Relaxed structures from a DFT study of a Ga dangling bond (backed by three N) near the interface of SiO2 on the polar faces of GaN

They can include metastable forms and reference structures, such as a clean host or a free molecule. Learned potentials proposed many of the starting structures, and made any amorphous part.

A reaction's end (Ga79H7N75O74Si33, net moment 1 μB), relaxed in r2SCAN:
268
Lattice="11.4786 0 0 -0.4415 11.4701 0 0.483 -0.349 25.1699" pbc="T T T"
N 2.298 8.866 0.439
N 8.454 7.216 0.512
N 4.589 11.13 0.606
N 9.377 4.198 0.701
N 6.244 4.896 0.746
N 3.218 5.749 0.719
N 0.114 6.497 0.718
N 5.405 8.027 0.691
N 1.885 0.479 0.845
N 1.005 3.484 0.85
N 10.705 9.579 0.827
N 7.716 10.37 0.845
N 10.31 1.203 0.907
N 7.193 1.941 0.898
N 4.106 2.737 0.965
Ga 4.068 9.364 1.223
Ga 8.009 5.447 1.271
Ga 1.876 7.078 1.269
Ga 10.249 7.751 1.257
Ga 7.194 8.563 1.329
Ga 1.024 10.107 1.32
Ga 6.754 0.129 1.389
Ga 3.714 0.899 1.354
Ga 8.973 2.447 1.439
Ga 2.758 4.011 1.439
Ga 11.118 4.755 1.365
Ga 4.993 6.217 1.375
Ga 0.559 1.719 1.502
Ga 5.875 3.201 1.527
Ga 9.45 10.904 1.497
N 10.248 7.788 3.246
N 4.088 9.331 3.223
N 6.749 0.133 3.347
N 3.675 0.904 3.333
N 11.143 4.736 3.322
N 8.056 5.508 3.259
N 4.983 6.268 3.316
N 1.895 7.06 3.251
N 7.187 8.549 3.281
N 1.018 10.084 3.281
N 0.58 1.691 3.421
N 8.949 2.45 3.39
N 5.865 3.203 3.44
N 2.763 3.99 3.371
N 9.415 10.858 3.419
Ga 0.117 6.535 3.908
Ga 8.504 7.273 3.939
Ga 5.411 8.062 3.925
Ga 2.345 8.829 3.933
Ga 10.739 9.553 3.949
Ga 1.909 0.39 3.968
Ga 10.286 1.182 4.028
Ga 7.188 1.913 4.013
Ga 4.08 2.692 4.006
Ga 0.997 3.487 4.001
Ga 9.372 4.252 3.967
Ga 6.313 5.009 3.984
Ga 3.212 5.783 3.951
Ga 7.633 10.327 3.974
Ga 4.541 11.092 3.962
N 1.895 0.389 5.921
N 7.175 1.923 5.948
N 0.998 3.47 5.932
N 9.372 4.252 5.918
N 6.304 5.011 5.931
N 3.228 5.771 5.898
N 0.128 6.53 5.881
N 8.506 7.284 5.903
N 5.426 8.057 5.898
N 2.35 8.836 5.896
N 10.748 9.565 5.902
N 7.636 10.33 5.929
N 4.546 11.098 5.926
N 10.287 1.171 5.974
N 4.077 2.701 5.956
Ga 8.94 2.459 6.543
Ga 11.149 4.739 6.535
Ga 1.908 7.046 6.511
Ga 10.272 7.798 6.54
Ga 6.757 0.135 6.572
Ga 3.651 0.9 6.559
Ga 0.595 1.679 6.572
Ga 5.859 3.223 6.559
Ga 2.75 4.003 6.561
Ga 8.055 5.516 6.596
Ga 4.983 6.279 6.576
Ga 7.19 8.553 6.573
Ga 4.113 9.319 6.574
Ga 1.015 10.089 6.578
Ga 9.415 10.826 6.55
N 1.935 7.051 8.442
N 6.769 0.14 8.528
N 3.645 0.904 8.511
N 0.611 1.671 8.529
N 8.925 2.456 8.471
N 5.849 3.23 8.505
N 2.721 4.015 8.503
N 11.147 4.719 8.479
N 4.99 6.275 8.542
N 10.269 7.801 8.495
N 7.205 8.558 8.539
N 4.133 9.319 8.546
N 9.438 10.815 8.5
N 8.038 5.51 8.561
N 1.018 10.096 8.556
Ga 10.273 1.176 9.024
Ga 0.165 6.525 9.007
Ga 7.168 1.949 9.137
Ga 4.055 2.731 9.066
Ga 9.38 4.222 9.136
Ga 2.341 8.803 9.147
Ga 4.55 11.135 9.129
Ga 1.911 0.399 9.237
Ga 0.98 3.462 9.193
Ga 6.268 4.986 9.242
Ga 3.216 5.775 9.19
Ga 8.52 7.285 9.204
Ga 5.466 8.031 9.205
Ga 10.75 9.547 9.213
Ga 7.678 10.343 9.174
N 10.239 1.188 10.902
N 3.996 2.759 10.948
N 0.23 6.523 10.877
N 7.13 1.956 11.087
N 9.369 4.205 11.074
N 3.232 5.762 11.127
N 2.385 8.82 11.1
N 7.747 10.368 11.122
N 4.545 11.158 11.108
N 0.906 3.431 11.215
N 8.524 7.267 11.182
N 5.496 8.056 11.221
N 1.933 0.409 11.3
N 6.223 4.956 11.254
N 10.794 9.493 11.252
Ga 4.146 9.35 11.485
Ga 11.116 4.843 11.618
Ga 6.806 0.16 11.713
Ga 3.755 1.049 11.746
Ga 0.438 1.577 11.718
Ga 8.926 2.418 11.675
Ga 5.725 3.118 11.727
Ga 10.362 7.603 11.688
Ga 9.542 10.912 11.688
Ga 2.723 3.988 11.803
Ga 8.026 5.447 11.768
Ga 1.899 7.015 11.819
Ga 7.283 8.614 11.886
Ga 1.095 10.036 11.928
Ga 4.929 6.277 11.954
O 10.666 6.046 13.079
O 10.957 0.333 13.2
O 4.881 2.013 13.204
H 2.754 3.858 13.32
O 8.906 1.961 13.431
O 6.19 11.25 13.443
O 8.203 5.266 13.55
O 7.429 8.904 13.682
O 1.428 9.74 13.683
O 4.855 6.445 13.777
Si 9.615 5.57 14.245
Si 9.807 0.919 14.264
Si 7.081 10.318 14.403
O 8.496 11.097 14.748
Si 4.955 2.369 14.815
O 6.041 3.597 14.877
O 2.996 7.937 14.893
Si 2.353 9.427 14.949
O 10.143 4.232 14.951
O 3.573 10.507 14.964
Si 3.938 6.623 15.092
O 2.921 5.352 15.213
O 9.545 6.859 15.223
O 3.511 2.812 15.377
O 10.531 1.672 15.492
O 1.004 3.374 15.63
O 5.441 1.123 15.714
H 1.019 6.642 15.725
O 6.118 10.18 15.715
Si 10.904 3.199 15.928
Si 2.488 3.956 15.914
O 7.324 5.838 16.013
Si 4.749 11.009 15.974
Si 6.759 4.3 16.155
O 0.553 6.066 16.338
O 1.523 9.524 16.325
Si 8.467 6.952 16.405
O 4.757 6.781 16.522
O 7.904 3.304 16.697
O 8.155 8.53 16.657
O 10.49 9.852 16.862
H 0.14 6.659 16.974
O 5.603 4.433 17.292
O 10.363 3.365 17.468
O 2.595 4.121 17.496
Si 0.479 9.59 17.53
Si 9 9.65 17.487
O 4.238 10.766 17.49
O 8.104 10.983 17.673
Si 5.255 5.929 17.838
O 9.1 6.473 17.823
Si 8.831 3.214 18.034
O 0.496 8.162 18.337
O 0.907 10.791 18.541
O 6.593 6.429 18.664
O 8.578 1.831 18.816
Si 2.729 4.866 18.902
O 4.045 5.823 18.898
Si 4.877 -0.182 19.012
Si 8.007 0.332 18.982
Si 8.132 5.979 19.035
O 9.353 9.198 19.011
O 6.415 0.291 19.131
O 8.363 4.373 19.078
O 1.453 5.802 19.249
O 3.973 1.146 19.254
Si 0.996 7.302 19.635
O 2.907 3.652 19.936
O 4.036 10.053 20.013
Si 1.191 -0.135 20.072
O 2.275 8.063 20.25
O 1.638 1.406 20.281
Si 3.124 2.096 20.271
O 8.142 11.096 20.331
O 8.604 6.637 20.425
Si 9.416 10.11 20.359
O 10.691 11.094 20.487
O 11.232 7.151 20.682
Si 2.881 9.392 20.952
O 1.688 10.478 21.064
Si 9.755 7.373 21.298
O 9.456 8.958 21.478
O 3.968 2.185 21.644
O 5.346 0.035 22.333
O 3.253 8.943 22.475
Si 4.832 1.478 22.795
O 9.641 6.752 22.814
O 5.733 8.965 23.409
O 4.917 4.474 23.507
O 11.057 4.603 23.539
O 1.127 7.654 23.505
O 6.048 2.241 23.561
O 9.779 2.236 23.616
O 8.361 4.42 23.633
O 2.325 5.045 23.562
O 1.116 1.195 23.725
O 6.967 6.567 23.657
O 7.787 -0.241 23.801
O 4.272 6.916 23.801
O 8.32 8.641 23.834
Si 2.292 8.71 23.783
Ga 5.599 10.705 23.783
O 9.911 10.658 23.823
O 3.693 1.048 23.939
Ga 0.762 5.906 23.928
Si 8.522 7.054 23.943
O 1.641 10.207 23.873
Si 9.79 3.776 24.046
Ga 6.601 4.007 23.965
Ga 10.853 0.899 24.103
Si 3.774 5.387 24.092
Si 5.731 7.565 24.09
Si 8.444 10.176 24.244
Si 2.31 0.288 24.254
H 7.648 1.559 25.041
H 1.499 3.083 24.996
H 11.133 9.351 24.98
H 4.666 2.411 25.119

A reaction's end (Ga79H7N75O74Si33, net moment 1 μB), relaxed in r2SCAN:
268
Lattice="11.4786 0 0 -0.4415 11.4701 0 0.483 -0.349 25.1699" pbc="T T T"
N 2.29 8.863 0.44
N 8.446 7.213 0.513
N 4.583 11.126 0.605
N 9.37 4.195 0.703
N 6.237 4.893 0.747
N 3.21 5.746 0.721
N 0.106 6.493 0.72
N 5.397 8.023 0.691
N 1.877 0.475 0.846
N 10.698 9.575 0.829
N 7.71 10.367 0.844
N 10.303 1.2 0.907
N 7.186 1.938 0.896
N 0.998 3.482 0.853
N 4.098 2.736 0.964
Ga 4.06 9.361 1.223
Ga 3.707 0.896 1.35
Ga 8.002 5.443 1.272
Ga 1.868 7.075 1.271
Ga 10.242 7.747 1.259
Ga 7.187 8.561 1.328
Ga 1.017 10.104 1.322
Ga 6.748 0.126 1.386
Ga 8.966 2.444 1.44
Ga 2.752 4.008 1.442
Ga 11.111 4.752 1.368
Ga 4.986 6.213 1.376
Ga 0.552 1.716 1.502
Ga 5.868 3.197 1.526
Ga 9.443 10.901 1.496
N 10.242 7.784 3.249
N 4.081 9.327 3.221
N 6.744 0.131 3.343
N 3.668 0.901 3.328
N 11.138 4.735 3.326
N 8.05 5.505 3.26
N 4.976 6.264 3.316
N 1.888 7.056 3.254
N 7.182 8.546 3.278
N 1.012 10.081 3.283
N 0.573 1.689 3.422
N 8.943 2.448 3.391
N 5.859 3.2 3.439
N 2.757 3.988 3.375
N 9.409 10.856 3.419
Ga 0.112 6.533 3.912
Ga 8.497 7.27 3.94
Ga 5.406 8.058 3.921
Ga 2.338 8.825 3.934
Ga 10.732 9.55 3.949
Ga 1.904 0.388 3.967
Ga 10.279 1.179 4.028
Ga 7.182 1.909 4.012
Ga 4.075 2.687 4.005
Ga 0.99 3.484 4.002
Ga 9.366 4.249 3.968
Ga 6.306 5.006 3.984
Ga 3.206 5.781 3.956
Ga 7.626 10.325 3.973
Ga 4.535 11.091 3.957
N 1.89 0.388 5.919
N 7.17 1.92 5.947
N 0.992 3.467 5.935
N 9.368 4.249 5.92
N 6.3 5.007 5.931
N 3.222 5.769 5.907
N 0.125 6.528 5.891
N 8.5 7.281 5.904
N 5.423 8.053 5.888
N 2.343 8.832 5.897
N 10.741 9.562 5.902
N 7.629 10.328 5.926
N 4.541 11.098 5.915
N 10.281 1.169 5.973
N 4.072 2.696 5.955
Ga 8.933 2.455 6.544
Ga 11.143 4.735 6.536
Ga 1.905 7.047 6.52
Ga 10.262 7.798 6.539
Ga 9.407 10.824 6.549
Ga 6.748 0.132 6.573
Ga 3.649 0.892 6.564
Ga 0.59 1.675 6.572
Ga 5.854 3.22 6.559
Ga 2.747 3.994 6.557
Ga 8.05 5.513 6.596
Ga 4.985 6.281 6.575
Ga 7.18 8.552 6.576
Ga 4.114 9.319 6.563
Ga 1.009 10.09 6.573
N 6.763 0.136 8.522
N 3.643 0.892 8.511
N 0.604 1.671 8.531
N 8.921 2.453 8.471
N 5.844 3.228 8.505
N 2.718 4 8.504
N 11.142 4.718 8.487
N 4.994 6.276 8.54
N 1.933 7.052 8.47
N 10.259 7.8 8.499
N 7.192 8.556 8.535
N 4.137 9.318 8.514
N 1.012 10.102 8.549
N 9.435 10.812 8.498
N 8.035 5.507 8.562
Ga 10.265 1.172 9.026
Ga 0.141 6.523 8.986
Ga 7.161 1.94 9.137
Ga 4.056 2.712 9.068
Ga 9.371 4.216 9.138
Ga 3.24 5.748 9.146
Ga 2.371 8.849 9.128
Ga 1.908 0.401 9.237
Ga 0.974 3.455 9.197
Ga 6.267 4.983 9.243
Ga 8.5 7.287 9.203
Ga 5.444 8.05 9.244
Ga 10.747 9.55 9.212
Ga 7.669 10.34 9.168
Ga 4.547 11.108 9.161
N 10.233 1.183 10.904
N 0.213 6.523 10.889
N 3.985 2.758 10.95
N 7.13 1.958 11.084
N 9.369 4.204 11.076
N 3.237 5.75 11.135
N 2.389 8.845 11.083
N 7.74 10.364 11.113
N 4.543 11.144 11.095
N 0.9 3.428 11.222
N 8.522 7.26 11.182
N 5.492 8.045 11.203
N 1.927 0.405 11.303
N 6.217 4.946 11.257
N 10.787 9.49 11.252
Ga 1.94 7.062 11.379
Ga 11.105 4.826 11.638
Ga 6.783 0.15 11.692
Ga 3.772 1.023 11.73
Ga 0.428 1.562 11.726
Ga 8.918 2.411 11.68
Ga 5.721 3.108 11.733
Ga 10.334 7.62 11.696
Ga 9.524 10.906 11.69
Ga 2.717 3.96 11.813
Ga 8.02 5.442 11.767
Ga 7.253 8.61 11.869
Ga 4.163 9.361 11.904
Ga 1.091 10.039 11.93
Ga 4.963 6.304 11.954
O 10.703 6.052 13.092
O 10.951 0.325 13.203
O 4.872 2.019 13.203
H 2.737 3.903 13.333
O 6.676 -0.142 13.445
O 8.928 1.982 13.441
O 8.23 5.269 13.545
O 7.424 8.93 13.661
O 1.356 9.648 13.682
O 4.845 6.392 13.779
Si 9.804 0.917 14.272
Si 9.636 5.575 14.252
Si 7.073 10.339 14.391
Si 4.95 2.358 14.815
O 8.495 11.099 14.767
O 6.044 3.579 14.883
O 2.961 7.888 14.861
Si 2.322 9.384 14.935
O 10.153 4.238 14.967
O 3.506 10.498 15.002
Si 3.933 6.6 15.09
O 2.905 5.341 15.228
O 9.541 6.866 15.224
O 3.506 2.807 15.375
O 10.53 1.665 15.503
O 1.001 3.358 15.642
O 5.412 1.105 15.713
O 6.085 10.17 15.683
Si 10.902 3.19 15.938
Si 2.482 3.941 15.924
H 1.115 6.726 15.923
O 7.319 5.829 16.005
Si 4.717 10.992 15.973
Si 6.757 4.29 16.157
O 0.539 6.077 16.339
O 1.493 9.444 16.318
Si 8.455 6.948 16.4
O 4.747 6.776 16.52
O 7.903 3.298 16.704
O 8.133 8.523 16.655
O 10.473 9.84 16.875
H 11.521 6.574 16.995
O 5.599 4.428 17.291
O 10.36 3.36 17.477
O 2.591 4.107 17.506
Si 0.465 9.564 17.531
Si 8.979 9.64 17.488
O 4.244 10.746 17.501
O 8.086 10.976 17.677
Si 5.25 5.924 17.837
O 9.094 6.464 17.815
Si 8.828 3.207 18.042
O 0.473 8.153 18.365
O 0.918 10.777 18.52
O 6.59 6.425 18.659
O 8.574 1.824 18.823
Si 2.728 4.855 18.91
O 4.042 5.816 18.898
Si 4.875 -0.194 19.02
Si 8 0.326 18.991
Si 8.129 5.975 19.034
O 9.318 9.177 19.012
O 6.409 0.289 19.147
O 8.359 4.37 19.083
O 3.97 1.134 19.256
O 1.451 5.79 19.256
Si 0.991 7.288 19.65
O 2.908 3.642 19.943
O 4.035 10.042 20.021
Si 1.19 -0.149 20.05
O 1.63 1.394 20.266
Si 3.117 2.083 20.27
O 2.275 8.047 20.259
O 8.139 11.089 20.338
O 8.602 6.634 20.423
Si 9.409 10.096 20.354
O 10.688 11.077 20.454
O 11.233 7.126 20.7
Si 2.875 9.382 20.955
O 1.679 10.467 21.053
Si 9.754 7.362 21.302
O 9.465 8.95 21.478
O 3.952 2.171 21.649
O 5.341 0.029 22.333
O 3.244 8.942 22.481
Si 4.824 1.47 22.797
O 9.631 6.743 22.817
O 5.728 8.959 23.407
O 4.908 4.469 23.509
O 11.05 4.598 23.54
O 1.117 7.65 23.508
O 6.038 2.237 23.56
O 9.772 2.232 23.617
O 8.352 4.413 23.634
O 2.317 5.042 23.563
O 1.111 1.195 23.727
O 6.96 6.562 23.659
O 7.781 -0.245 23.8
O 4.265 6.912 23.802
O 8.315 8.637 23.832
Si 2.281 8.707 23.786
Ga 5.594 10.699 23.782
O 9.906 10.655 23.822
O 3.689 1.037 23.944
Ga 0.754 5.902 23.929
Si 8.514 7.051 23.945
O 1.626 10.204 23.874
Si 9.783 3.771 24.047
Ga 6.593 4.002 23.966
Ga 10.847 0.896 24.104
Si 3.766 5.383 24.093
Si 5.723 7.561 24.091
Si 8.439 10.172 24.242
Si 2.301 0.284 24.256
H 7.642 1.557 25.04
H 1.492 3.082 24.999
H 11.126 9.346 24.982
H 4.657 2.412 25.119

A reaction's end (Ga79H7N75O74Si33, net moment 1 μB), relaxed in r2SCAN:
268
Lattice="11.4786 0 0 -0.4415 11.4701 0 0.483 -0.349 25.1699" pbc="T T T"
N 2.327 8.877 0.427
N 8.487 7.235 0.507
N 4.627 11.145 0.593
N 9.41 4.213 0.695
N 6.278 4.913 0.734
N 3.25 5.765 0.715
N 0.143 6.508 0.717
N 5.44 8.044 0.682
N 1.923 0.494 0.841
N 1.042 3.503 0.845
N 10.743 9.597 0.82
N 7.756 10.382 0.828
N 10.347 1.218 0.899
N 7.23 1.957 0.883
N 4.144 2.758 0.955
Ga 4.102 9.38 1.209
Ga 3.756 0.917 1.339
Ga 8.044 5.463 1.264
Ga 1.907 7.093 1.26
Ga 10.284 7.769 1.251
Ga 7.229 8.58 1.323
Ga 1.061 10.123 1.318
Ga 6.793 0.144 1.372
Ga 9.01 2.463 1.43
Ga 2.795 4.029 1.438
Ga 11.151 4.769 1.363
Ga 5.028 6.234 1.367
Ga 0.597 1.738 1.492
Ga 5.915 3.22 1.516
Ga 9.486 10.92 1.487
N 1.934 7.085 3.24
N 10.288 7.815 3.239
N 4.129 9.355 3.211
N 6.793 0.16 3.332
N 3.721 0.93 3.319
N 11.183 4.763 3.319
N 8.098 5.534 3.253
N 5.024 6.293 3.308
N 7.228 8.573 3.273
N 1.06 10.108 3.278
N 0.622 1.721 3.411
N 8.991 2.478 3.381
N 5.912 3.23 3.428
N 2.805 4.019 3.37
N 9.455 10.884 3.41
Ga 3.252 5.817 3.946
Ga 0.158 6.564 3.9
Ga 8.546 7.3 3.936
Ga 5.453 8.087 3.917
Ga 2.388 8.85 3.925
Ga 10.778 9.579 3.944
Ga 4.586 11.117 3.948
Ga 1.954 0.42 3.95
Ga 10.328 1.211 4.013
Ga 7.233 1.939 4.003
Ga 4.129 2.72 3.991
Ga 1.036 3.516 3.998
Ga 9.413 4.28 3.966
Ga 6.356 5.037 3.978
Ga 7.673 10.353 3.964
N 1.946 0.432 5.902
N 7.228 1.957 5.939
N 4.136 2.739 5.938
N 1.042 3.512 5.932
N 9.42 4.288 5.919
N 6.354 5.046 5.926
N 3.271 5.82 5.894
N 0.173 6.571 5.87
N 8.555 7.319 5.9
N 5.476 8.09 5.889
N 2.399 8.859 5.887
N 10.791 9.601 5.898
N 7.68 10.363 5.917
N 4.596 11.13 5.912
N 10.334 1.211 5.957
Ga 3.707 0.94 6.533
Ga 8.992 2.494 6.542
Ga 2.81 4.043 6.532
Ga 11.194 4.795 6.537
Ga 1.939 7.079 6.529
Ga 10.321 7.83 6.544
Ga 1.072 10.125 6.542
Ga 9.455 10.872 6.532
Ga 6.807 0.171 6.563
Ga 0.64 1.714 6.553
Ga 5.918 3.259 6.553
Ga 8.104 5.553 6.599
Ga 5.032 6.315 6.57
Ga 7.237 8.588 6.569
Ga 4.162 9.35 6.562
N 6.825 0.184 8.518
N 3.714 0.956 8.483
N 0.663 1.715 8.519
N 8.985 2.494 8.473
N 5.922 3.274 8.503
N 2.8 4.066 8.464
N 11.196 4.795 8.482
N 5.044 6.314 8.537
N 1.95 7.088 8.474
N 10.319 7.851 8.497
N 7.252 8.598 8.537
N 4.183 9.354 8.534
N 1.092 10.145 8.505
N 9.472 10.88 8.476
N 8.097 5.554 8.565
Ga 10.322 1.22 9.039
Ga 4.123 2.782 9.044
Ga 7.231 1.986 9.147
Ga 1.054 3.539 9.111
Ga 9.439 4.259 9.142
Ga 0.184 6.585 9.111
Ga 2.391 8.848 9.14
Ga 10.808 9.628 9.14
Ga 4.607 11.174 9.106
Ga 1.988 0.435 9.172
Ga 6.33 5.033 9.246
Ga 3.267 5.824 9.179
Ga 8.571 7.332 9.211
Ga 5.513 8.068 9.206
Ga 7.725 10.382 9.171
N 10.332 1.243 10.948
N 4.076 2.819 10.924
N 0.184 6.601 11.028
N 7.203 1.987 11.107
N 1.019 3.524 11.084
N 9.434 4.221 11.065
N 3.273 5.822 11.106
N 2.43 8.877 11.097
N 10.873 9.637 11.083
N 7.789 10.405 11.118
N 4.598 11.202 11.069
N 8.572 7.328 11.193
N 5.526 8.085 11.229
N 2.02 0.468 11.279
N 6.3 5.011 11.271
Ga 0.591 1.717 11.472
Ga 4.195 9.401 11.475
Ga 6.851 0.188 11.721
Ga 3.838 1.105 11.722
Ga 8.996 2.449 11.737
Ga 5.799 3.167 11.713
Ga 11.183 4.833 11.662
Ga 10.372 7.859 11.679
Ga 9.583 10.943 11.691
Ga 2.795 4.049 11.766
Ga 8.126 5.491 11.766
Ga 1.938 7.061 11.86
Ga 7.306 8.653 11.89
Ga 1.13 10.106 11.859
Ga 4.962 6.304 11.967
O 4.898 2.007 13.175
O 10.769 -0.025 13.317
H 2.763 3.907 13.281
O 11.114 5.255 13.428
O 6.101 11.197 13.419
O 8.958 1.889 13.469
O 8.418 5.192 13.516
O 10.429 8.359 13.54
O 1.288 9.597 13.645
O 7.348 8.88 13.699
O 4.79 6.275 13.798
H 11.254 8.865 13.783
Si 9.743 0.754 14.322
Si 9.796 5.215 14.331
H 10.157 7.76 14.292
Si 6.953 10.274 14.43
Si 4.917 2.336 14.788
O 6.074 3.49 14.896
O 3.081 7.948 14.854
Si 2.288 9.357 14.903
O 3.408 10.539 14.883
O 8.281 11.098 14.916
Si 3.882 6.552 15.107
O 3.449 2.83 15.261
O 2.743 5.382 15.296
O 9.743 6.595 15.277
O 9.88 3.997 15.358
O 10.586 1.456 15.524
O 5.316 1.074 15.704
O 5.926 10.085 15.69
O 0.897 3.377 15.779
Si 2.427 3.912 15.912
Si 4.587 10.964 15.936
O 7.427 5.64 16.002
Si 10.841 2.948 16.103
Si 6.792 4.135 16.204
O 1.451 9.412 16.268
Si 8.578 6.729 16.415
O 4.736 6.66 16.528
O 8.227 8.314 16.589
O 7.831 3.073 16.827
O 10.448 9.758 16.841
O 5.604 4.325 17.293
O 4.045 10.706 17.437
O 2.676 3.988 17.484
Si 0.442 9.498 17.503
Si 8.967 9.486 17.459
O 10.323 2.994 17.66
O 8.018 10.78 17.684
Si 5.252 5.813 17.844
O 9.136 6.274 17.864
Si 8.76 2.98 18.162
O 0.488 8.096 18.331
O 0.876 10.727 18.483
O 6.608 6.297 18.654
O 8.443 1.616 18.948
Si 2.727 4.751 18.887
O 4.059 5.687 18.926
Si 7.897 0.102 19.003
O 9.323 9.02 18.977
Si 4.302 11.185 18.966
O 6.306 0.065 19.084
O 1.43 5.696 19.093
Si 8.132 5.818 19.064
O 3.929 1.094 19.23
O 8.333 4.206 19.152
Si 0.973 7.169 19.574
O 2.788 3.548 19.944
Si 1.109 -0.261 20.032
O 3.871 9.977 19.973
O 1.627 1.243 20.337
Si 3.078 2.002 20.279
O 2.266 7.862 20.25
Si 9.372 9.957 20.311
O 8.018 10.828 20.337
O 8.594 6.504 20.448
O 10.574 11.04 20.356
O 11.231 6.961 20.638
Si 2.771 9.247 20.921
O 1.486 10.229 21.016
Si 9.777 7.242 21.28
O 9.534 8.836 21.443
O 3.965 2.143 21.621
O 5.365 0.025 22.317
O 3.225 8.886 22.442
Si 4.858 1.472 22.774
O 9.667 6.699 22.825
O 5.752 8.971 23.393
O 6.079 2.245 23.519
O 4.935 4.466 23.509
O 11.099 4.588 23.535
O 1.105 7.677 23.529
O 9.808 2.235 23.615
O 8.387 4.407 23.624
O 2.351 5.074 23.555
O 1.156 1.211 23.724
O 7.002 6.576 23.654
O 7.824 -0.237 23.785
O 4.312 6.918 23.796
O 8.367 8.649 23.804
Si 2.295 8.713 23.779
Ga 5.636 10.712 23.766
O 9.951 10.667 23.804
O 3.735 1.062 23.94
Ga 0.779 5.914 23.926
Si 8.555 7.063 23.939
O 1.691 10.229 23.855
Si 9.82 3.776 24.04
Ga 6.628 4.007 23.951
Ga 10.892 0.907 24.096
Si 3.803 5.397 24.088
Si 5.765 7.574 24.082
Si 8.485 10.183 24.226
Si 2.35 0.305 24.253
H 7.691 1.576 25.026
H 1.535 3.107 24.991
H 11.171 9.364 24.973
H 4.694 2.435 25.109
